Relaxed crystal structures

RbPb2F5 (Immm), relaxed in HSE06:
{"group": "Immm", "cell": {"a": 3.752, "b": 6.379, "c": 12.908}, "sites": [["Rb", "2a", 0, 0, 0], ["Pb", "4j", 0.5, 0, 0.3218], ["F", "2d", 0.5, 0, 0.5], ["F", "8l", 0, 0.2549, 0.3486]]}

BaPbF4 (P4/mmm), relaxed in HSE06:
{"group": "P4/mmm", "cell": {"a": 4.299, "c": 6.076}, "sites": [["Ba", "1a", 0, 0, 0], ["Pb", "1d", 0.5, 0.5, 0.5], ["F", "4i", 0, 0.5, 0.2589]]}

BaPbF4 (R-3m), relaxed in HSE06:
{"group": "R-3m", "cell": {"a": 4.309, "c": 20.964}, "sites": [["Ba", "3a", 0, 0, 0], ["Pb", "3b", 0, 0, 0.5], ["F", "6c", 0, 0, 0.1283], ["F", "6c", 0, 0, 0.3778]]}

RaPbF4 (Cm), relaxed in HSE06:
{"group": "Cm", "cell": {"a": 7.713, "b": 4.393, "c": 7.526, "beta": 110.3}, "sites": [["Ra", "2a", 0, 0, 0], ["Pb", "2a", 0.4814, 0, 0.5002], ["F", "2a", 0.1524, 0, 0.3907], ["F", "2a", 0.8936, 0, 0.6085], ["F", "2a", 0.3784, 0, 0.1383], ["F", "2a", 0.62, 0, 0.8618]]}

Ra2PbF6 (Imm2), relaxed in HSE06:
{"group": "Imm2", "cell": {"a": 6.251, "b": 13.197, "c": 4.48}, "sites": [["Pb", "2a", 0, 0, 0.03], ["Ra", "4d", 0, 0.3348, -0.0096], ["F", "4c", 0.2345, 0, 0.4586], ["F", "8e", 0.2431, 0.1601, -0.0093]]}

RaPb2F6 (Immm), relaxed in HSE06:
{"group": "Immm", "cell": {"a": 6.099, "b": 12.878, "c": 4.337}, "sites": [["Ra", "2a", 0, 0, 0], ["Pb", "4g", 0, 0.3303, 0], ["F", "4f", 0.2339, 0.5, 0], ["F", "8n", 0.2586, 0.1749, 0]]}

RaPb2F6 (P-3m1), relaxed in HSE06:
{"group": "P-3m1", "cell": {"a": 4.332, "c": 10.509}, "sites": [["Ra", "1a", 0, 0, 0], ["Pb", "2d", "1/3", "2/3", 0.3424], ["F", "2c", 0, 0, 0.2677], ["F", "2d", "1/3", "2/3", 0.0963], ["F", "2d", "1/3", "2/3", 0.5796]]}

RaPb2F6 (I4/mmm), relaxed in HSE06:
{"group": "I4/mmm", "cell": {"a": 4.307, "c": 18.351}, "sites": [["Ra", "2a", 0, 0, 0], ["Pb", "4e", 0, 0, 0.3293], ["F", "8g", 0, 0.5, 0.0909], ["F", "4d", 0, 0.5, 0.25]]}

RaPb2F6 (Immm), no spin, relaxed in HSE06:
{"group": "Immm", "cell": {"a": 4.336, "b": 6.099, "c": 12.881}, "sites": [["Ra", "2a", 0, 0, 0], ["Pb", "4i", 0, 0, 0.3302], ["F", "4h", 0, 0.234, 0.5], ["F", "8l", 0, 0.2587, 0.175]]}

BaPb2F6 (Immm), relaxed in HSE06:
{"group": "Immm", "cell": {"a": 6.032, "b": 12.775, "c": 4.282}, "sites": [["Ba", "2a", 0, 0, 0], ["Pb", "4g", 0, 0.3315, 0], ["F", "4f", 0.2412, 0.5, 0], ["F", "8n", 0.2549, 0.1716, 0]]}
